Relaxed structures from a DFT study of a regular O atom near the interface of amorphous Al2O3 on β-Ga2O3(-201)

They can include metastable forms and reference structures, such as a clean host or a free molecule. Learned potentials proposed many of the starting structures, and made any amorphous part.

A reaction's end (Al48Ga60HO162, charge +1), relaxed in HSE06:
271
Lattice="10.5862 0 0 0.3246 10.5813 0 0 0 25.3893" pbc="T T T"
Al 0.453 9.936 0.022
Ga 5.966 8.687 0.114
Ga 3.667 6.66 0.217
Ga 9.868 2.254 0.348
Ga 7.825 0.149 0.416
Ga 1.678 4.236 0.435
O 3.365 4.857 0.81
O 5.44 6.947 0.768
O 7.602 9.08 1.02
O 0.979 2.669 1.072
O 0.392 5.517 1.065
O 4.758 9.957 1.099
O 9.586 0.468 1.167
O 3.877 1.911 1.237
O 6.2 4.02 1.157
O 8.388 6.137 1.162
O 6.647 1.438 1.256
O 2.606 7.694 1.287
O 10.482 8.495 1.31
O 1.839 10.429 1.314
O 8.81 3.387 1.411
Ga 6.446 5.893 2.008
Ga 4.332 3.767 2.077
Ga 2.068 1.605 2.227
Ga 1.033 7.193 2.244
Ga 8.684 8.031 2.179
Ga 3.209 9.281 2.157
Ga 5.061 0.798 2.411
Ga 7.264 2.905 2.475
Ga 9.373 4.951 2.472
Ga 10.838 10.113 2.622
O 4.928 5.319 3.111
O 7.109 7.37 3.139
O 2.752 3.219 3.151
O 3.31 0.391 3.295
O 5.5 2.529 3.331
O 9.89 6.719 3.26
O 7.663 4.641 3.359
O 2.068 6.038 3.433
O 4.281 8.193 3.418
O 1.478 8.836 3.408
O 9.248 9.458 3.443
O 0.614 1.084 3.477
O 6.448 10.262 3.508
O 8.317 1.774 3.602
O 10.515 3.936 3.571
Ga 3.78 6.502 3.951
Ga 5.981 8.542 4.006
Ga 7.787 0.109 4.149
Ga 10.001 2.271 4.144
Ga 1.652 4.364 4.064
Ga 9.763 6.88 5.13
Ga 3.198 0.519 5.151
Ga 5.383 2.648 5.187
Ga 7.566 4.767 5.205
Ga 1.388 8.953 5.245
O 4.895 0.963 5.716
O 9.267 5.21 5.733
O 0.853 7.281 5.747
O 7.074 3.086 5.754
O 3.07 9.435 5.753
O 1.5 4.488 5.936
O 3.678 6.606 5.867
O 5.87 8.707 5.896
O 7.691 0.256 5.994
O 2.072 1.709 5.976
O 9.876 2.39 5.998
O 4.236 3.836 5.954
O 6.423 5.956 5.964
O 8.622 8.048 5.964
O 10.805 10.159 5.998
Ga 4.859 5.384 6.94
Ga 4.106 8.352 6.939
Ga 0.508 1.137 6.979
Ga 8.109 2.031 7.008
Ga 2.684 3.254 6.967
Ga 10.293 4.147 6.987
Ga 1.905 6.235 6.956
Ga 7.06 7.49 6.955
Ga 9.238 9.589 6.98
Ga 6.258 10.485 6.965
O 9.317 0.783 8.004
O 6.548 1.448 8.002
O 0.92 2.908 7.998
O 8.731 3.578 8.014
O 3.112 5.03 7.988
O 0.348 5.668 8.008
O 5.288 7.134 7.986
O 2.529 7.786 7.953
O 7.461 9.233 7.991
O 4.718 9.899 7.974
O 1.539 0.075 8.232
O 3.721 2.2 8.219
O 5.893 4.331 8.227
O 8.082 6.437 8.242
O 10.266 8.534 8.242
Ga 3.241 0.512 8.75
Ga 5.407 2.651 8.776
Ga 7.58 4.767 8.802
Ga 9.779 6.855 8.794
Ga 1.386 8.966 8.761
Ga 9.206 0.915 9.849
Ga 3.002 5.149 9.849
Ga 5.203 7.252 9.848
Ga 7.355 9.369 9.841
Ga 0.801 3.043 9.851
O 0.306 1.365 10.425
O 2.496 3.476 10.415
O 4.684 5.596 10.449
O 9.036 9.821 10.428
O 6.882 7.704 10.468
O 3.124 0.635 10.621
O 8.055 2.109 10.645
O 5.305 2.772 10.648
O 10.23 4.238 10.644
O 4.024 8.431 10.622
O 1.265 9.086 10.634
O 6.196 10.563 10.622
O 7.488 4.901 10.68
O 1.846 6.33 10.663
O 9.676 7.005 10.683
Ga 1.361 0.281 11.628
Ga 6.479 1.537 11.622
Ga 8.672 3.661 11.646
Ga 2.481 7.863 11.641
Ga 10.105 8.746 11.632
Ga 4.636 9.988 11.607
Ga 3.539 2.409 11.654
Ga 5.72 4.536 11.704
Ga 0.281 5.754 11.672
Ga 7.916 6.645 11.741
O 1.99 1.811 12.641
O 10.7 10.286 12.633
O 4.733 1.172 12.711
O 6.941 3.308 12.736
O 4.151 3.949 12.661
O 6.341 6.079 12.718
O 2.872 9.607 12.671
O 7.502 0.473 12.838
O 9.713 2.607 12.85
O 9.13 5.441 12.794
O 0.724 7.517 12.777
O 8.575 8.225 12.751
O 5.65 8.911 12.837
O 1.311 4.683 12.866
O 3.458 6.839 12.97
Ga 9.209 0.927 13.309
Ga 0.83 3.004 13.395
Ga 7.308 9.391 13.379
Ga 2.993 5.125 13.453
Ga 5.159 7.263 13.472
H 9.497 8.796 14.415
Al 2.805 9.74 14.437
Al 4.674 1.218 14.51
Al 6.89 3.377 14.527
Al 9.14 5.494 14.613
Al 0.751 7.492 14.553
O 4.457 10.161 14.945
O 6.304 1.756 14.999
O 1.294 0.242 15.146
O 8.543 3.872 15.1
O 0.211 5.927 15.126
O 9.086 0.937 15.157
O 0.742 2.905 15.226
O 5.673 4.523 15.209
O 2.216 8.232 15.185
O 10.026 8.704 15.231
O 7.286 9.469 15.244
O 2.887 5.039 15.267
O 8.029 6.686 15.349
O 5.351 7.37 15.318
O 3.534 2.307 15.361
Al 6.438 6.053 15.916
Al 1.873 1.714 16.006
Al 7.313 0.655 16.098
Al 4.071 3.894 16.11
Al 9.655 2.749 16.23
Al 5.543 9.052 16.169
Al 10.528 10.419 16.165
Al 1.379 5.126 16.47
Al 8.362 8.292 16.536
Al 2.344 8.31 17.008
O 5.657 0.117 17.055
O 0.104 1.381 17.123
O 7.987 2.204 17.082
O 10.49 4.165 17.2
O 8.759 10.133 17.182
O 1.483 6.782 17.33
O 3.949 9.056 17.264
O 2.667 4.172 17.436
O 6.933 5.244 17.392
O 6.713 8.087 17.368
O 1.005 9.461 17.396
O 2.598 1.019 17.539
O 5.099 3.516 17.667
O 9.296 7.198 17.704
Al 4.101 0.145 17.919
Al 6.972 3.388 18.089
Al 1.068 0.421 18.283
Al 8.202 5.93 18.376
Al 3.822 4.114 18.739
Al 0.322 7.4 18.706
Al 7.789 0.55 18.814
Al 10.211 4.092 18.932
O 8.46 4.237 18.968
Al 6.608 8.267 19.148
O 6.615 1.911 19.166
O 10.681 5.739 19.559
O 2.101 7.907 19.581
O 4.366 0.442 19.662
O 4.165 5.567 19.664
O 7.477 6.8 19.725
O 4.907 8.344 19.717
O 7.553 9.632 19.68
O 1.163 0.157 19.945
O 9.149 0.683 19.865
O 0.463 2.862 19.856
O 10.3 8.58 19.911
O 3.478 2.933 20
Al 3.596 7.178 20.125
Al 5.209 2.066 20.287
Al 1.932 3.061 20.826
Al 1.221 9.098 20.846
Al 4.4 9.719 20.8
Al 10.522 1.268 20.905
Al 9.055 9.603 20.863
O 5.798 3.717 20.966
Al 5.016 5.296 21.347
Al 0.309 5.809 21.314
Al 7.976 6.49 21.406
O 1.652 4.653 21.665
O 9.226 5.228 21.834
O 4.078 6.859 21.801
O 2.902 9.414 21.759
O 8.64 8.029 21.915
O 10.59 10.234 21.904
O 5.396 1.47 21.974
O 1.559 1.813 21.951
O 0.901 7.317 21.986
O 6.393 6.242 22.072
O 5.535 9.319 22.076
O 9.483 2.202 22.231
O 8.138 10.542 22.308
Al 6.155 0.065 22.749
Al 5.595 3.13 22.766
O 4.274 4.4 22.76
Al 5.472 7.647 22.825
Al 8.877 3.723 22.905
Al 9.252 0.643 23.214
Al 2.636 4.756 23.169
O 7.179 3.691 23.489
Al 3.094 9.407 23.555
Al 1.724 1.716 23.678
Al 0.97 7.369 23.724
Al 8.618 8.294 23.666
O 6.91 7.97 23.978
O 3.044 0.528 24.095
O 2.042 3.405 24.142
O 2.185 6.133 24.204
O 9.857 7.038 24.227
O 4.258 8.159 24.179
O 1.516 8.949 24.254
O 0.226 1.022 24.352
O 5.261 2.412 24.407
O 9.736 4.149 24.407
O 9.407 9.726 24.393
O 6.187 10.496 24.498
O 8.253 1.669 24.674
Al 4.479 0.966 25.144
Al 6.807 2.871 25.149
Al 9.577 5.659 25.295

A reaction's end (Al48Ga60HO162, charge +1), relaxed in HSE06:
271
Lattice="10.5862 0 0 0.3246 10.5813 0 0 0 25.3893" pbc="T T T"
Al 0.461 9.937 0.022
Ga 5.97 8.685 0.112
Ga 3.672 6.659 0.212
Ga 9.874 2.254 0.349
Ga 7.831 0.146 0.417
Ga 1.683 4.236 0.433
O 3.368 4.857 0.818
O 5.443 6.946 0.772
O 7.602 9.08 1.028
O 0.982 2.672 1.079
O 0.395 5.516 1.07
O 4.762 9.954 1.103
O 9.592 0.467 1.172
O 3.881 1.91 1.237
O 6.205 4.017 1.158
O 8.39 6.135 1.165
O 6.65 1.433 1.262
O 2.611 7.688 1.292
O 10.484 8.492 1.315
O 1.843 10.426 1.317
O 8.816 3.382 1.417
Ga 6.449 5.888 2.006
Ga 4.335 3.762 2.076
Ga 2.071 1.602 2.226
Ga 1.035 7.187 2.242
Ga 8.686 8.027 2.178
Ga 3.214 9.278 2.153
Ga 5.066 0.794 2.408
Ga 7.266 2.9 2.473
Ga 9.376 4.945 2.472
Ga 10.839 10.108 2.621
O 4.933 5.314 3.114
O 7.112 7.364 3.144
O 2.757 3.213 3.158
O 3.312 0.388 3.294
O 5.501 2.526 3.331
O 9.89 6.713 3.263
O 7.665 4.636 3.359
O 2.066 6.034 3.438
O 4.28 8.191 3.422
O 1.478 8.831 3.41
O 0.618 1.077 3.482
O 9.251 9.452 3.45
O 6.447 10.26 3.514
O 8.316 1.77 3.607
O 10.513 3.932 3.58
Ga 3.78 6.497 3.944
Ga 5.982 8.538 4.001
Ga 7.788 0.104 4.148
Ga 10.002 2.263 4.143
Ga 1.653 4.358 4.062
Ga 3.192 0.517 5.146
Ga 9.759 6.874 5.128
Ga 5.378 2.644 5.185
Ga 7.563 4.759 5.201
Ga 1.384 8.948 5.242
O 4.888 0.961 5.719
O 9.261 5.207 5.739
O 7.068 3.081 5.758
O 0.846 7.28 5.754
O 3.064 9.434 5.756
O 1.493 4.484 5.937
O 3.674 6.601 5.863
O 5.869 8.703 5.895
O 7.688 0.249 5.996
O 2.066 1.704 5.978
O 9.871 2.376 6
O 4.228 3.832 5.953
O 6.423 5.948 5.965
O 8.621 8.041 5.971
O 10.802 10.15 6.006
Ga 4.85 5.38 6.932
Ga 4.104 8.347 6.928
Ga 0.503 1.131 6.98
Ga 8.105 2.016 7.007
Ga 2.677 3.25 6.967
Ga 10.291 4.139 6.981
Ga 1.9 6.227 6.951
Ga 7.055 7.485 6.951
Ga 9.234 9.583 6.983
Ga 6.253 10.481 6.96
O 9.305 0.762 8.018
O 6.54 1.442 8
O 0.91 2.901 7.997
O 8.731 3.564 8.006
O 3.099 5.027 7.989
O 0.343 5.662 8.015
O 5.283 7.128 7.977
O 2.531 7.775 7.952
O 7.458 9.229 7.994
O 4.715 9.891 7.973
O 1.535 0.069 8.23
O 3.712 2.197 8.218
O 5.881 4.325 8.218
O 8.075 6.433 8.247
O 10.259 8.532 8.259
Ga 3.238 0.507 8.742
Ga 1.389 8.958 8.747
Ga 5.397 2.647 8.77
Ga 7.574 4.751 8.768
Ga 9.774 6.85 8.795
Ga 0.779 3.042 9.848
Ga 5.175 7.247 9.832
Ga 7.34 9.366 9.838
Ga 9.197 0.881 9.867
Ga 2.967 5.155 9.851
O 0.298 1.356 10.416
O 2.474 3.478 10.41
O 4.657 5.592 10.436
O 6.859 7.697 10.453
O 9.016 9.786 10.481
O 3.118 0.639 10.613
O 8.04 2.094 10.623
O 5.288 2.776 10.643
O 10.212 4.241 10.642
O 7.476 4.869 10.649
O 4.011 8.434 10.607
O 1.272 9.078 10.623
O 6.188 10.567 10.616
O 1.813 6.339 10.684
O 9.631 7.019 10.696
Ga 1.36 0.29 11.626
Ga 6.468 1.544 11.619
Ga 8.667 3.623 11.636
Ga 7.862 6.548 11.626
Ga 2.484 7.867 11.648
Ga 10.171 8.737 11.618
Ga 4.62 9.995 11.594
Ga 3.525 2.415 11.651
Ga 5.677 4.518 11.701
Ga 0.254 5.756 11.704
O 1.987 1.809 12.633
O 10.7 10.283 12.613
O 4.735 1.177 12.708
O 6.935 3.306 12.72
O 4.117 3.955 12.659
O 6.315 6.067 12.67
O 2.866 9.607 12.659
O 7.525 0.475 12.809
O 9.716 2.577 12.83
O 9.117 5.449 12.775
O 0.634 7.545 12.809
O 8.432 8.165 12.825
O 5.637 8.913 12.806
O 1.292 4.678 12.868
O 3.454 6.844 12.955
Ga 9.226 0.9 13.351
Ga 0.825 2.994 13.394
Ga 7.217 9.497 13.441
Ga 2.963 5.144 13.464
Ga 5.157 7.262 13.455
H 8.59 7.699 13.672
Al 2.807 9.739 14.433
Al 4.664 1.233 14.517
Al 6.898 3.382 14.523
Al 9.188 5.449 14.606
Al 0.598 7.635 14.638
O 4.463 10.166 14.926
O 6.303 1.763 14.984
O 1.307 0.254 15.133
O 8.564 3.855 15.062
O 0.22 5.962 15.121
O 9.095 0.97 15.181
O 0.745 2.909 15.217
O 5.691 4.543 15.188
O 8.062 6.699 15.217
O 2.189 8.246 15.169
O 2.899 5.055 15.27
O 5.384 7.391 15.288
O 7.258 9.527 15.261
O 3.535 2.325 15.364
O 9.995 8.756 15.394
Al 6.485 6.083 15.875
Al 1.867 1.718 16.014
Al 7.307 0.698 16.133
Al 4.083 3.915 16.109
Al 9.659 2.729 16.219
Al 5.572 9.067 16.179
Al 10.538 10.367 16.151
Al 1.387 5.157 16.465
Al 8.49 8.363 16.499
O 7.982 2.264 17.049
Al 2.355 8.322 16.983
O 5.644 0.144 17.059
O 0.118 1.376 17.114
O 10.498 4.172 17.186
O 8.721 10.203 17.237
O 6.993 5.267 17.337
O 1.511 6.795 17.339
O 6.774 8.099 17.334
O 3.968 9.055 17.25
O 2.679 4.187 17.434
O 1.052 9.474 17.437
O 2.609 1.034 17.544
O 5.123 3.558 17.663
O 9.324 7.205 17.702
Al 4.099 0.148 17.923
Al 6.993 3.411 18.079
Al 1.079 0.435 18.29
Al 8.229 5.951 18.361
Al 3.832 4.126 18.735
Al 0.346 7.415 18.704
Al 7.79 0.533 18.84
Al 10.221 4.101 18.92
O 8.467 4.256 18.968
Al 6.63 8.266 19.119
O 6.629 1.918 19.154
O 10.697 5.745 19.555
O 2.111 7.907 19.607
O 4.374 0.445 19.666
O 4.18 5.571 19.669
O 7.484 6.799 19.714
O 4.925 8.344 19.706
O 7.551 9.625 19.707
O 9.145 0.684 19.893
O 0.466 2.869 19.853
O 10.311 8.585 19.918
O 1.167 0.173 19.954
O 3.49 2.938 19.993
Al 3.612 7.181 20.125
Al 5.223 2.069 20.282
Al 1.941 3.063 20.817
Al 1.235 9.107 20.846
Al 4.418 9.715 20.797
Al 10.527 1.272 20.911
Al 9.066 9.598 20.873
O 5.809 3.718 20.969
Al 5.029 5.298 21.347
Al 0.322 5.811 21.308
Al 7.987 6.489 21.395
O 1.664 4.653 21.663
O 9.238 5.228 21.833
O 4.094 6.864 21.803
O 2.917 9.42 21.76
O 8.652 8.024 21.917
O 10.603 10.235 21.918
O 5.412 1.472 21.972
O 1.567 1.823 21.952
O 0.908 7.313 21.995
O 6.408 6.241 22.071
O 5.544 9.319 22.082
O 9.492 2.204 22.241
O 8.148 10.533 22.325
Al 6.163 0.065 22.751
Al 5.605 3.131 22.763
O 4.285 4.404 22.763
Al 5.486 7.646 22.824
Al 8.886 3.728 22.905
Al 9.262 0.642 23.218
Al 2.645 4.755 23.166
O 7.189 3.692 23.491
Al 3.104 9.407 23.553
Al 1.732 1.717 23.676
Al 0.978 7.367 23.728
Al 8.627 8.296 23.664
O 6.919 7.969 23.983
O 3.05 0.529 24.097
O 2.05 3.406 24.145
O 2.194 6.13 24.21
O 9.865 7.041 24.235
O 4.268 8.158 24.184
O 1.527 8.947 24.259
O 0.235 1.024 24.359
O 5.268 2.413 24.406
O 9.742 4.149 24.413
O 9.416 9.725 24.403
O 6.192 10.496 24.502
O 8.258 1.669 24.682
Al 4.485 0.969 25.141
Al 6.815 2.872 25.145
Al 9.581 5.661 25.296
